Relaxed surfaces of NiCl2Se4W2 (P-3m1)

Miller indices refer to the conventional cell with roughly a = 3.3 Å, c = 19.0 Å. A slab's termination, or an adsorbate's site, needn't be the most stable one. Unless it was free, the lattice is the bulk crystal's, which may come from another functional.

A (0001) slab (2 Cl, 1 Ni, 4 Se and 2 W atoms, net moment 2 μB), relaxed in r2SCAN+rVV10:
9
Lattice="3.3319 0 0 -1.666 2.8855 0 0 0 30.494" pbc="T T F"
Se 0 1.924 7.367
W 1.666 0.962 9.019
Se 0 1.924 10.672
Cl 1.666 0.962 13.881
Ni 0 0 15.247
Cl 0 1.924 16.613
Se 1.666 0.962 19.822
W 0 1.924 21.475
Se 1.666 0.962 23.127
